Relaxed point defects in AgAlZn6Te2S6 (Pmn21)

Each is one defect in a periodic cell, named by the atoms that it adds and removes. Nearby atoms may have rearranged, and its site needn't be the most stable one. Unless it was free, the lattice is the bulk crystal's, which may come from another functional.

One interstitial S atom (Ag4Al4S25Te8Zn24, charge -2), loosely relaxed in r2SCAN:
65
Lattice="-7.9368 0 6.4617 -7.9368 0 -6.4617 0 -13.7896 0" pbc="T T T"
Te -7.854 -7.997 -3.964
S -9.917 -11.373 -3.928
S -6.007 -4.494 -3.856
S -9.907 -4.676 -3.832
S -6.343 -11.584 -3.7
Te -8.044 -1.111 -3.7
Zn -5.638 -9.294 -3.174
Zn -9.982 -9.189 -3.055
Zn -3.969 -5.456 -3.128
Zn -7.897 -5.596 -2.998
Zn -10.076 -2.528 -2.959
Zn -5.852 -2.345 -2.979
Al -8.199 -12.393 -2.882
S -14.003 -9.134 -0.764
S -9.809 -9.129 -0.764
Te -11.908 -12.88 -0.651
S -5.909 -9.206 -0.738
S -2.032 -9.207 -0.736
S -8.095 -12.373 -0.626
Te -11.908 -5.888 -0.632
S -7.909 -5.649 -0.65
S -13.782 -2.463 -0.62
S -10.032 -2.464 -0.613
S -5.852 -2.373 -0.623
S -2.087 -2.373 -0.616
Te -3.973 -12.719 -0.521
Te -3.972 -5.752 -0.539
Zn -7.876 -8.002 -0.122
Ag -15.825 -1.02 0.022
Ag -7.981 -1.02 0.021
Zn -6.166 -11.361 0.172
Zn -1.773 -11.363 0.167
Zn -3.97 -8.269 0.169
Al -11.908 -1.507 0.216
Al -3.971 -1.448 0.219
Zn -13.997 -4.622 0.257
Zn -9.82 -4.624 0.257
Zn -6.08 -4.536 0.294
Zn -1.862 -4.537 0.294
Zn -13.835 -11.279 0.412
Zn -9.974 -11.275 0.411
Zn -11.907 -8.33 0.367
S -11.905 -10.289 1.565
S -5.957 -11.374 2.539
S -3.971 -8.135 2.525
Te -8.029 -8.002 2.503
S -3.97 -1.529 2.48
S -11.904 -1.402 2.497
S -5.974 -4.678 2.629
S -9.871 -4.493 2.604
S -9.533 -11.584 2.758
S -11.911 -7.603 2.751
Te -7.845 -1.111 2.763
Ag -3.966 -12.857 3.111
Ag -11.904 -12.711 3.196
Zn -3.972 -5.873 3.199
Zn -10.247 -9.296 3.291
Zn -5.896 -9.189 3.408
Zn -7.984 -5.598 3.462
Zn -5.805 -2.526 3.496
Zn -10.026 -2.349 3.491
Al -7.677 -12.393 3.579
S -7.778 -12.374 5.835
S -7.971 -5.65 5.811
Zn -7.999 -8.004 6.336

One interstitial S atom (Ag4Al4S25Te8Zn24, charge -1, atomic moments summing to 0.6 μB), loosely relaxed in r2SCAN:
65
Lattice="-7.9368 0 6.4617 -7.9368 0 -6.4617 0 -13.7896 0" pbc="T T T"
Ag -7.882 -1.092 -6.416
S -9.873 -11.346 -3.886
Te -7.894 -7.919 -3.916
S -9.931 -4.63 -3.839
S -5.946 -4.571 -3.834
S -6.308 -11.428 -3.682
Te -7.994 -1.077 -3.68
Zn -11.907 -5.827 -3.202
Zn -3.969 -5.783 -3.212
Zn -9.98 -9.162 -3.02
Zn -5.84 -9.246 -2.973
Zn -7.927 -5.519 -2.974
Zn -5.799 -2.38 -3.004
Al -8.13 -12.347 -2.863
Zn -10.06 -2.488 -2.942
Te -11.899 -12.997 -0.882
S -14.106 -9.043 -0.739
S -9.713 -9.046 -0.739
S -8.027 -12.414 -0.599
S -5.921 -9.172 -0.622
S -2.02 -9.174 -0.625
Te -11.911 -5.955 -0.581
Te -3.971 -5.801 -0.593
S -7.893 -5.596 -0.634
S -13.78 -2.51 -0.605
S -10.034 -2.514 -0.597
S -5.836 -2.36 -0.643
S -2.103 -2.36 -0.639
Te -3.972 -12.694 -0.549
Zn -7.839 -7.893 -0.073
Zn -0.105 -7.89 -0.071
Ag -7.989 -1.094 0.044
Zn -1.805 -11.351 0.218
Zn -6.133 -11.349 0.221
Al -11.907 -1.532 0.207
Al -3.97 -1.429 0.211
Zn -14.067 -11.194 0.326
Zn -9.748 -11.202 0.328
Zn -11.908 -8.496 0.273
Zn -3.968 -8.256 0.267
Zn -13.981 -4.658 0.279
Zn -9.837 -4.665 0.278
Zn -6.042 -4.512 0.283
Zn -1.9 -4.512 0.284
S -11.91 -10.762 0.967
Te -7.982 -7.918 2.545
S -3.969 -1.521 2.477
S -11.904 -1.336 2.478
S -6.003 -11.344 2.579
S -3.972 -8.112 2.601
S -9.933 -4.571 2.626
S -5.949 -4.632 2.623
S -11.908 -8.058 2.676
Ag -3.968 -12.833 2.828
S -9.573 -11.43 2.775
Te -7.893 -1.074 2.781
Ag -11.91 -12.636 3.137
Zn -5.897 -9.161 3.444
Zn -10.035 -9.247 3.485
Zn -7.954 -5.519 3.489
Zn -5.821 -2.486 3.511
Zn -10.075 -2.382 3.46
Al -7.747 -12.346 3.595
S -7.986 -5.594 5.829
S -7.844 -12.413 5.86

One interstitial Te atom (Ag4Al4S24Te9Zn24, charge -2), loosely relaxed in r2SCAN:
65
Lattice="-7.9368 0 6.4617 -7.9368 0 -6.4617 0 -13.7896 0" pbc="T T T"
Zn -7.898 -8.431 -6.315
S -9.788 -11.499 -3.887
S -6.016 -11.494 -3.886
S -9.885 -4.657 -3.789
S -5.914 -4.65 -3.803
Te -7.897 -1.144 -3.784
Te -7.908 -8.122 -3.729
Ag -11.938 -12.768 -3.192
Al -7.902 -12.402 -3.044
Zn -7.893 -5.603 -3.009
Zn -10.094 -2.463 -2.992
Zn -5.689 -2.465 -2.991
Zn -10.016 -9.364 -2.914
Zn -5.789 -9.354 -2.926
S -7.911 -12.248 -0.8
Te -11.901 -5.946 -0.687
Te -3.914 -5.941 -0.689
S -7.913 -5.783 -0.672
S -9.88 -2.504 -0.651
S -5.921 -2.518 -0.653
S -13.812 -9.389 -0.614
S -1.997 -9.388 -0.591
S -9.919 -9.224 -0.588
S -5.898 -9.219 -0.598
Te -11.764 -12.802 -0.457
Te -4.047 -12.799 -0.444
S -13.43 -2.356 -0.416
S -2.384 -2.345 -0.4
Ag -7.896 -0.953 -0.405
Zn -7.911 -8.061 0.002
Zn -13.955 -11.562 0.218
Zn -1.835 -11.568 0.218
Zn -9.807 -4.707 0.159
Zn -6.014 -4.721 0.163
Zn -9.752 -11.358 0.306
Zn -6.066 -11.354 0.292
Zn -11.911 -8.331 0.279
Zn -3.908 -8.334 0.293
Zn -13.842 -4.502 0.318
Zn -1.976 -4.483 0.336
Al -11.6 -1.509 0.408
Al -4.215 -1.508 0.421
Te -7.896 -0.762 2.302
S -10.039 -4.72 2.434
S -5.785 -4.735 2.441
S -9.798 -11.318 2.646
S -6.022 -11.322 2.635
S -11.908 -8.211 2.617
S -3.894 -8.211 2.628
Te -7.911 -7.908 2.597
S -11.706 -1.441 2.667
S -4.089 -1.446 2.68
Zn -11.889 -5.887 3.16
Zn -3.923 -5.885 3.163
Ag -11.809 -12.774 3.282
Al -7.907 -12.3 3.409
Zn -7.917 -5.311 3.409
Zn -9.969 -9.174 3.522
Zn -5.846 -9.178 3.497
Zn -9.792 -2.47 3.504
Zn -6.004 -2.487 3.532
S -7.912 -3.204 4.506
S -7.895 -12.512 5.692
Te -7.911 -5.977 5.992
Ag -7.909 -1.206 6.359

One interstitial Te atom (Ag4Al4S24Te9Zn24, charge -1, atomic moments summing to 0.7 μB), loosely relaxed in r2SCAN:
65
Lattice="-7.9368 0 6.4617 -7.9368 0 -6.4617 0 -13.7896 0" pbc="T T T"
Zn -7.9 -8.334 -6.382
S -9.774 -11.49 -3.87
S -6.036 -11.489 -3.845
Te -7.906 -8.08 -3.787
S -9.901 -4.651 -3.773
S -5.905 -4.647 -3.79
Te -7.904 -1.155 -3.771
Ag -11.925 -12.75 -3.186
Al -7.91 -12.423 -3.011
Zn -7.897 -5.593 -3.005
Zn -10.076 -2.455 -2.971
Zn -5.729 -2.46 -2.967
Zn -9.986 -9.348 -2.924
Zn -5.816 -9.337 -2.93
S -7.907 -12.327 -0.751
Te -11.887 -5.933 -0.685
Te -3.92 -5.941 -0.687
S -7.907 -5.763 -0.664
S -13.83 -9.349 -0.62
S -1.985 -9.341 -0.604
S -9.899 -9.226 -0.594
S -5.91 -9.22 -0.6
S -9.908 -2.484 -0.629
S -5.899 -2.482 -0.628
S -2.339 -2.356 -0.454
S -13.467 -2.349 -0.463
Te -11.803 -12.757 -0.445
Te -4.021 -12.763 -0.45
Ag -7.901 -0.99 -0.287
Zn -7.905 -8.05 -0.001
Zn -6.001 -4.689 0.147
Zn -1.827 -11.513 0.234
Zn -9.805 -4.688 0.164
Zn -13.99 -11.503 0.265
Zn -9.742 -11.363 0.3
Zn -6.069 -11.356 0.287
Zn -11.903 -8.33 0.264
Zn -3.916 -8.331 0.291
Zn -13.793 -4.481 0.349
Zn -2.024 -4.484 0.371
Al -11.644 -1.468 0.38
Al -4.161 -1.469 0.382
S -10.076 -4.758 2.443
S -5.732 -4.765 2.43
Te -7.902 -0.882 2.443
S -9.776 -11.355 2.641
S -6.039 -11.356 2.632
S -11.91 -8.247 2.604
S -3.894 -8.248 2.622
Te -7.913 -7.935 2.595
S -11.771 -1.427 2.638
S -4.034 -1.423 2.64
Zn -11.913 -5.946 3.162
Zn -3.897 -5.946 3.172
Ag -11.816 -12.757 3.281
Zn -7.9 -5.365 3.288
Al -7.905 -12.322 3.462
Zn -9.976 -9.204 3.51
Zn -5.844 -9.204 3.493
Zn -9.995 -2.593 3.545
Zn -5.802 -2.603 3.546
S -7.901 -3.177 4.295
S -7.899 -12.508 5.734
Te -7.912 -5.819 5.934
Ag -7.906 -1.218 6.387

One interstitial Ag atom (Ag5Al4S24Te8Zn24, charge +1), loosely relaxed in r2SCAN:
65
Lattice="-7.9368 0 6.4617 -7.9368 0 -6.4617 0 -13.7896 0" pbc="T T T"
S -9.88 -11.355 -3.953
S -6.108 -11.363 -3.938
Te -7.961 -7.954 -3.914
S -5.957 -4.674 -3.933
S -9.916 -4.624 -3.907
Te -7.962 -1.086 -3.842
Al -8.019 -12.266 -3.113
Zn -5.718 -2.568 -3.088
Zn -10.058 -9.19 -3.015
Zn -5.865 -9.195 -3.027
Zn -7.948 -5.537 -3.003
Zn -10.072 -2.482 -3.008
Ag -6.065 -0.105 -1.927
S -8.003 -12.311 -0.81
S -13.903 -9.172 -0.677
S -9.936 -9.164 -0.674
S -5.953 -9.159 -0.686
S -1.993 -9.141 -0.689
Te -11.892 -5.834 -0.682
Te -3.953 -5.836 -0.675
S -7.949 -5.666 -0.664
S -5.773 -2.48 -0.668
S -13.739 -2.408 -0.69
S -10.025 -2.402 -0.677
S -2.058 -2.392 -0.685
Te -11.927 -12.708 -0.57
Te -3.941 -12.694 -0.475
Zn -7.944 -7.982 -0.07
Ag -7.971 -1.038 -0.02
Zn -14.04 -11.343 0.164
Zn -9.862 -11.312 0.217
Zn -6.148 -11.286 0.215
Zn -1.758 -11.259 0.183
Zn -11.921 -8.257 0.212
Zn -3.976 -8.257 0.227
Zn -13.985 -4.58 0.18
Zn -9.816 -4.567 0.232
Zn -1.865 -4.564 0.215
Al -3.916 -1.496 0.213
Al -11.888 -1.444 0.167
Zn -6.064 -4.667 0.259
S -11.865 -1.412 2.44
S -6.094 -11.377 2.548
Te -7.949 -7.95 2.541
S -3.936 -1.413 2.47
S -9.811 -11.378 2.558
S -11.917 -8.136 2.553
S -3.994 -8.12 2.562
S -9.921 -4.618 2.568
S -5.955 -4.617 2.579
Te -7.91 -1.081 2.685
Ag -4.007 -12.752 3.156
Ag -11.865 -12.701 3.186
Zn -11.894 -5.833 3.168
Zn -3.97 -5.809 3.165
Al -7.944 -12.34 3.406
Zn -10.032 -9.194 3.434
Zn -5.871 -9.206 3.445
Zn -10.027 -2.447 3.417
Zn -5.778 -2.445 3.422
Zn -7.94 -5.533 3.457
S -7.946 -12.386 5.675
S -7.936 -5.657 5.793
Ag -7.881 -1.047 6.328
Zn -7.935 -7.962 6.393

One interstitial Zn atom (Ag4Al4S24Te8Zn25, charge +2), loosely relaxed in r2SCAN:
65
Lattice="-7.9368 0 6.4617 -7.9368 0 -6.4617 0 -13.7896 0" pbc="T T T"
S -9.878 -11.391 -3.98
S -6.147 -11.422 -3.894
Te -7.965 -7.993 -3.905
S -9.976 -4.627 -3.875
S -6.015 -4.634 -3.894
Te -8.038 -1.104 -3.782
Zn -4.025 -5.806 -3.263
Zn -4.766 -13.033 -3.164
Al -8.084 -12.372 -3.054
Zn -10.079 -9.222 -3.015
Zn -5.848 -9.152 -2.978
Zn -7.997 -5.553 -2.997
Zn -10.168 -2.477 -3.009
Zn -5.969 -2.526 -2.97
S -7.989 -12.391 -0.791
S -13.924 -9.183 -0.664
S -9.967 -9.181 -0.672
S -2.025 -9.15 -0.661
S -5.987 -9.143 -0.665
Te -11.966 -5.827 -0.653
Te -4.03 -5.824 -0.657
S -8.005 -5.663 -0.658
S -13.86 -2.392 -0.651
S -10.133 -2.385 -0.655
Te -4.051 -12.752 -0.616
S -5.938 -2.422 -0.646
S -2.163 -2.425 -0.638
Te -11.924 -12.688 -0.54
Zn -8.005 -7.967 -0.052
Ag -8.039 -1.044 -0.089
Zn -1.777 -11.285 0.149
Al -12 -1.419 0.143
Zn -14.022 -11.345 0.157
Zn -9.804 -11.33 0.197
Zn -6.225 -11.265 0.167
Zn -11.946 -8.259 0.219
Zn -14.055 -4.585 0.223
Zn -9.876 -4.563 0.21
Zn -6.131 -4.607 0.242
Al -4.056 -1.54 0.206
Zn -4.003 -8.241 0.252
Zn -1.93 -4.611 0.256
S -5.974 -11.344 2.487
S -12.08 -1.373 2.477
S -4.048 -1.412 2.46
S -9.747 -11.343 2.553
S -11.925 -8.125 2.567
S -3.993 -8.101 2.579
Te -7.96 -7.948 2.56
S -9.987 -4.595 2.561
S -6.016 -4.623 2.58
Te -7.922 -1.069 2.651
Ag -3.969 -12.783 3.168
Zn -4.023 -5.799 3.203
Al -7.812 -12.251 3.362
Zn -10.047 -9.169 3.475
Zn -5.858 -9.173 3.454
Zn -7.998 -5.527 3.467
Zn -10.131 -2.51 3.488
Zn -5.824 -2.504 3.487
Ag -10.214 -13.577 3.725
S -7.914 -12.369 5.646
S -7.996 -5.661 5.805
Zn -7.955 -7.967 6.4
Ag -8.009 -1.011 6.402

One interstitial Zn atom (Ag4Al4S24Te8Zn25, charge +1, atomic moments summing to 0.6 μB), loosely relaxed in r2SCAN:
65
Lattice="-7.9368 0 6.4617 -7.9368 0 -6.4617 0 -13.7896 0" pbc="T T T"
S -9.872 -11.363 -3.931
S -6.135 -11.376 -3.904
Te -7.948 -7.962 -3.902
S -9.977 -4.637 -3.901
S -6.007 -4.62 -3.892
Te -8.074 -1.104 -3.81
Zn -4.017 -5.803 -3.265
Al -8.038 -12.333 -3.06
Zn -10.053 -9.19 -3.016
Zn -5.849 -9.183 -2.988
Zn -7.99 -5.532 -3.006
Zn -10.175 -2.498 -3.023
Zn -5.956 -2.483 -2.977
Zn -5.459 -13.423 -2.761
S -7.962 -12.382 -0.789
S -13.903 -9.181 -0.667
S -9.936 -9.155 -0.675
S -5.964 -9.169 -0.662
S -1.997 -9.144 -0.657
Te -4.024 -5.834 -0.659
S -7.985 -5.66 -0.665
S -13.82 -2.38 -0.688
S -10.073 -2.398 -0.684
S -2.142 -2.421 -0.66
Te -3.938 -12.714 -0.556
Te -11.962 -5.822 -0.648
S -5.897 -2.409 -0.643
Te -11.897 -12.698 -0.513
Zn -7.958 -7.969 -0.055
Ag -7.994 -1.031 -0.047
Al -11.942 -1.446 0.13
Zn -14.012 -11.35 0.187
Zn -9.774 -11.314 0.178
Zn -6.141 -11.322 0.175
Zn -1.77 -11.283 0.195
Zn -11.924 -8.26 0.221
Zn -3.986 -8.256 0.246
Zn -9.861 -4.567 0.211
Zn -6.114 -4.592 0.233
Zn -1.926 -4.603 0.223
Zn -14.044 -4.544 0.224
Al -4.012 -1.493 0.202
S -11.988 -1.53 2.42
S -5.992 -11.389 2.517
S -9.692 -11.279 2.528
S -4.032 -1.409 2.461
S -11.924 -8.117 2.566
S -3.993 -8.107 2.578
Te -7.93 -7.949 2.563
S -9.954 -4.632 2.56
S -5.998 -4.607 2.572
Te -7.988 -1.06 2.685
Ag -3.957 -12.782 3.207
Zn -4.021 -5.801 3.201
Ag -10.756 -13.333 3.365
Al -7.856 -12.281 3.396
Zn -5.855 -2.452 3.434
Zn -5.848 -9.225 3.45
Zn -10.04 -9.137 3.48
Zn -7.967 -5.527 3.464
Zn -10.097 -2.509 3.467
S -7.913 -12.366 5.669
S -7.971 -5.651 5.802
Zn -7.934 -7.961 6.4
Ag -7.976 -1.023 6.381

One interstitial Al atom (Ag4Al5S24Te8Zn24, charge +3), loosely relaxed in r2SCAN:
65
Lattice="-7.9368 0 6.4617 -7.9368 0 -6.4617 0 -13.7896 0" pbc="T T T"
S -6.156 -11.556 -4.016
S -9.921 -11.402 -3.873
Te -7.973 -8.034 -3.908
S -9.914 -4.71 -3.921
S -5.976 -4.669 -3.914
Te -7.901 -1.082 -3.683
Al -8.085 -12.287 -2.979
Zn -10.102 -9.212 -2.98
Zn -7.939 -5.597 -2.978
Zn -10.246 -2.651 -3.047
Zn -5.82 -8.917 -2.884
Zn -5.74 -2.628 -2.933
S -9.931 -2.429 -0.756
S -8.033 -12.365 -0.739
S -9.981 -9.169 -0.655
S -13.919 -9.052 -0.683
Te -11.894 -5.797 -0.664
Te -3.962 -5.807 -0.678
S -7.933 -5.689 -0.651
S -13.767 -2.432 -0.739
S -5.978 -9.158 -0.621
S -2.01 -9.169 -0.638
S -5.775 -2.427 -0.647
S -1.993 -2.306 -0.584
Te -12.054 -12.746 -0.482
Te -4.067 -12.697 -0.495
Ag -7.847 -1.034 -0.122
Zn -7.987 -7.989 -0.025
Al -11.829 -1.586 0.011
Zn -14.281 -11.127 0.064
Ag -15.699 -0.978 0.073
Zn -6.189 -11.319 0.226
Zn -1.945 -11.326 0.223
Zn -11.917 -8.208 0.239
Zn -14.009 -4.609 0.206
Zn -9.787 -4.605 0.225
Zn -6.064 -4.616 0.249
Zn -1.879 -4.552 0.21
Al -3.936 -1.431 0.211
Zn -9.822 -11.284 0.254
Zn -3.975 -8.231 0.253
Al -13.706 -13.66 1.577
S -12.038 -1.357 2.326
S -3.959 -1.387 2.485
S -6.122 -11.357 2.573
S -9.823 -11.34 2.568
S -11.89 -8.11 2.572
S -4.005 -8.119 2.58
Te -7.978 -7.932 2.569
S -5.979 -4.618 2.575
S -9.964 -4.536 2.568
Te -7.971 -1.047 2.622
Ag -4.08 -12.734 3.172
Zn -11.899 -5.803 3.173
Zn -4.011 -5.829 3.184
Ag -11.714 -12.748 3.326
Zn -5.857 -2.44 3.345
Al -7.972 -12.326 3.399
Zn -5.891 -9.175 3.434
Zn -7.977 -5.512 3.446
Zn -10.031 -9.179 3.498
Zn -9.898 -2.467 3.567
S -8.048 -12.391 5.683
S -7.958 -5.628 5.785
Zn -7.999 -7.911 6.394

One interstitial Al atom (Ag4Al5S24Te8Zn24, charge +2, atomic moments summing to 0.6 μB), relaxed in r2SCAN:
65
Lattice="-7.9368 0 6.4617 -7.9368 0 -6.4617 0 -13.7896 0" pbc="T T T"
S -6.159 -11.487 -3.976
S -9.89 -11.376 -3.894
Te -7.951 -8.006 -3.897
S -9.932 -4.68 -3.908
S -5.977 -4.653 -3.905
Te -7.997 -1.101 -3.629
Al -8.077 -12.296 -2.974
Zn -10.079 -9.193 -2.998
Zn -5.834 -9.115 -2.963
Zn -7.948 -5.573 -2.984
Zn -10.241 -2.612 -2.99
Zn -5.787 -2.576 -2.944
S -7.965 -12.363 -0.734
S -9.946 -9.153 -0.664
S -5.97 -9.167 -0.659
S -13.911 -9.072 -0.686
Te -11.902 -5.812 -0.665
Te -3.972 -5.823 -0.675
S -7.939 -5.663 -0.654
S -13.771 -2.433 -0.715
S -9.997 -2.432 -0.684
S -1.994 -9.163 -0.643
S -5.806 -2.419 -0.64
S -2.05 -2.335 -0.628
Te -11.921 -12.676 -0.531
Te -4.023 -12.702 -0.504
Zn -7.959 -7.965 -0.052
Ag -7.894 -1.039 -0.089
Zn -14.142 -11.196 0.027
Al -11.875 -1.514 0.081
Ag -15.791 -1.006 0.063
Zn -9.759 -11.278 0.233
Zn -6.129 -11.31 0.228
Zn -1.898 -11.324 0.206
Zn -3.977 -8.253 0.229
Zn -11.906 -8.228 0.238
Zn -14.006 -4.605 0.212
Zn -6.062 -4.606 0.246
Zn -1.9 -4.543 0.213
Al -3.953 -1.445 0.211
Zn -9.807 -4.609 0.254
Al -13.779 -13.663 1.54
S -11.98 -1.388 2.408
S -3.977 -1.398 2.483
S -6.109 -11.362 2.576
S -9.82 -11.341 2.563
S -11.912 -8.133 2.572
S -4 -8.122 2.563
Te -7.975 -7.935 2.554
S -9.958 -4.569 2.588
S -5.978 -4.614 2.578
Te -7.979 -1.062 2.65
Ag -4.041 -12.741 3.151
Zn -11.911 -5.815 3.176
Zn -4.01 -5.827 3.181
Ag -11.787 -12.728 3.28
Al -7.968 -12.334 3.397
Zn -5.887 -9.173 3.429
Zn -5.858 -2.435 3.383
Zn -10.033 -9.177 3.49
Zn -7.969 -5.516 3.46
Zn -10.024 -2.428 3.497
S -8.004 -12.374 5.676
S -7.967 -5.63 5.8
Zn -7.982 -7.92 6.417

S in place of one Ag atom (Ag3Al4S25Te8Zn24, charge +1), loosely relaxed in r2SCAN:
64
Lattice="-7.9368 0 6.4617 -7.9368 0 -6.4617 0 -13.7896 0" pbc="T T T"
S -9.797 -11.396 -3.948
S -6.097 -11.399 -3.918
Te -7.957 -7.956 -3.893
S -9.94 -4.582 -3.867
S -5.965 -4.611 -3.851
Te -7.965 -1.069 -3.71
Ag -11.87 -12.717 -3.258
Zn -5.874 -2.422 -3.079
Al -7.954 -12.308 -3.016
Zn -10.039 -9.247 -3.011
Zn -5.878 -9.237 -3.01
Zn -7.966 -5.53 -3.001
Zn -10.061 -2.446 -2.891
S -7.99 -12.244 -0.763
S -13.931 -9.194 -0.663
S -1.995 -9.172 -0.664
S -9.971 -9.15 -0.668
S -5.962 -9.125 -0.669
Te -3.968 -5.8 -0.655
S -7.991 -5.666 -0.654
S -13.822 -2.394 -0.682
S -2.059 -2.387 -0.747
Te -3.973 -12.685 -0.562
Te -11.952 -5.833 -0.649
S -10.066 -2.388 -0.586
Te -11.946 -12.715 -0.534
S -5.755 -2.466 -0.491
Zn -7.98 -7.988 -0.046
Zn -14.077 -11.369 0.184
Zn -1.832 -11.353 0.156
Zn -9.855 -11.306 0.202
Zn -6.109 -11.292 0.175
Zn -11.958 -8.263 0.222
Zn -3.972 -8.261 0.236
Zn -9.869 -4.55 0.216
Al -11.937 -1.465 0.185
Al -3.831 -1.38 0.244
S -7.082 -0.93 0.201
Zn -6.117 -4.758 0.316
Zn -14.017 -4.555 0.25
Zn -1.871 -4.545 0.255
S -9.808 -11.408 2.546
S -6.031 -11.38 2.524
S -11.944 -1.398 2.477
S -3.905 -1.386 2.499
S -11.93 -8.16 2.57
S -3.974 -8.145 2.574
Te -7.956 -7.984 2.57
S -9.934 -4.679 2.568
S -5.95 -4.658 2.621
Te -7.851 -1.146 2.551
Ag -11.929 -12.729 3.166
Zn -11.932 -5.862 3.183
Zn -3.933 -5.854 3.203
Al -7.903 -12.263 3.355
Zn -10.181 -2.546 3.365
Zn -10.049 -9.239 3.462
Zn -5.856 -9.218 3.461
Zn -7.951 -5.57 3.5
Zn -5.679 -2.505 3.456
S -7.955 -12.431 5.609
S -7.955 -5.655 5.834
Zn -7.956 -7.982 6.418
Ag -7.932 -1.031 6.459

S in place of one Zn atom (Ag4Al4S25Te8Zn23, charge +2), loosely relaxed in r2SCAN:
64
Lattice="-7.9368 0 6.4617 -7.9368 0 -6.4617 0 -13.7896 0" pbc="T T T"
S -9.793 -11.394 -3.899
S -6.08 -11.392 -3.894
Te -7.923 -7.984 -3.887
Te -7.918 -1.108 -3.859
S -9.952 -4.62 -3.846
S -5.769 -4.726 -3.742
Al -7.937 -12.353 -3.043
Zn -5.853 -9.252 -2.954
Zn -10.02 -9.241 -2.983
Zn -8.04 -5.609 -2.959
Zn -10.039 -2.421 -3.038
Zn -5.776 -2.336 -3.019
S -7.958 -12.357 -0.771
S -13.719 -2.207 -0.783
S -10.032 -2.366 -0.684
S -5.837 -2.396 -0.684
S -2.106 -2.42 -0.674
Te -3.99 -12.704 -0.58
Te -11.887 -12.636 -0.561
S -13.916 -9.179 -0.637
S -5.972 -9.17 -0.623
S -2.039 -9.211 -0.629
S -9.95 -9.097 -0.639
Te -3.996 -5.834 -0.599
S -7.992 -5.647 -0.636
Te -11.999 -5.781 -0.517
Ag -7.913 -1.015 -0.136
Zn -0.063 -8.055 -0.043
Zn -7.937 -7.981 -0.007
Zn -14.049 -11.36 0.216
Zn -6.115 -11.357 0.219
Zn -1.849 -11.376 0.212
Zn -9.76 -11.284 0.211
Zn -6.098 -4.54 0.231
Al -3.957 -1.43 0.167
Al -11.877 -1.349 0.159
Zn -11.962 -8.341 0.301
Zn -3.991 -8.275 0.281
Zn -1.883 -4.568 0.253
Zn -9.79 -4.459 0.274
S -13.921 -4.688 0.629
S -11.878 -1.408 2.438
S -3.909 -1.376 2.425
S -9.788 -11.4 2.549
S -6.065 -11.383 2.566
S -11.894 -8.186 2.617
S -3.967 -8.104 2.644
Te -7.938 -7.977 2.596
S -9.883 -4.595 2.585
S -5.959 -4.565 2.576
Te -7.921 -1.086 2.642
Ag -11.912 -12.729 3.114
Ag -3.971 -12.726 3.136
Zn -4.034 -5.791 3.098
Zn -11.644 -5.967 3.296
Al -7.926 -12.331 3.419
Zn -7.91 -5.537 3.441
Zn -10.052 -2.419 3.443
Zn -5.74 -2.36 3.387
Zn -10.015 -9.276 3.497
Zn -5.841 -9.238 3.485
S -7.941 -12.368 5.685
S -8.1 -5.803 5.736
Ag -7.95 -1.063 6.244

S in place of one Zn atom (Ag4Al4S25Te8Zn23, charge +1, atomic moments summing to 0.7 μB), relaxed in r2SCAN:
64
Lattice="-7.9368 0 6.4617 -7.9368 0 -6.4617 0 -13.7896 0" pbc="T T T"
S -9.787 -11.379 -3.906
S -6.07 -11.389 -3.897
Te -7.912 -7.952 -3.913
Te -7.902 -1.092 -3.852
S -9.917 -4.625 -3.843
S -5.786 -4.675 -3.605
Al -7.931 -12.338 -3.05
Zn -9.992 -9.207 -3.012
Zn -5.849 -9.239 -2.973
Zn -10.032 -2.429 -3.044
Zn -5.753 -2.357 -3.035
Zn -7.973 -5.585 -2.926
S -7.947 -12.356 -0.776
S -9.934 -9.118 -0.667
S -10.039 -2.357 -0.69
S -5.828 -2.378 -0.681
S -2.107 -2.421 -0.666
S -13.719 -2.295 -0.745
Te -3.974 -12.7 -0.572
Te -11.883 -12.627 -0.557
S -13.906 -9.171 -0.636
S -5.965 -9.168 -0.637
S -2.044 -9.214 -0.644
Te -12.022 -5.772 -0.555
Te -3.997 -5.831 -0.555
S -8.019 -5.639 -0.607
Ag -7.93 -1.02 -0.146
Zn -7.942 -7.98 -0.038
Al -11.911 -1.364 0.144
Zn -14.046 -11.352 0.213
Zn -6.099 -11.351 0.209
Zn -1.843 -11.371 0.205
Zn -9.761 -11.286 0.208
Zn -1.858 -4.589 0.245
Zn -6.112 -4.536 0.223
Al -3.954 -1.426 0.181
Zn -11.925 -8.272 0.257
Zn -3.987 -8.274 0.282
Zn -9.852 -4.465 0.271
S -14.067 -5.093 0.743
S -11.87 -1.377 2.431
S -3.906 -1.375 2.438
S -9.781 -11.381 2.552
S -6.055 -11.384 2.559
S -11.898 -8.158 2.598
S -3.969 -8.098 2.642
Te -7.928 -7.973 2.561
S -9.923 -4.59 2.585
S -5.962 -4.557 2.566
Te -7.915 -1.076 2.655
Ag -11.892 -12.718 3.14
Zn -4.03 -5.769 3.116
Ag -3.952 -12.727 3.163
Zn -11.705 -5.938 3.333
Al -7.921 -12.319 3.415
Zn -7.933 -5.527 3.39
Zn -10.065 -2.416 3.444
Zn -5.729 -2.366 3.44
Zn -10.019 -9.24 3.479
Zn -5.843 -9.234 3.487
S -7.937 -12.375 5.682
S -8.106 -5.807 5.662
Ag -7.913 -1.084 6.245
Zn -8.008 -8.027 6.375
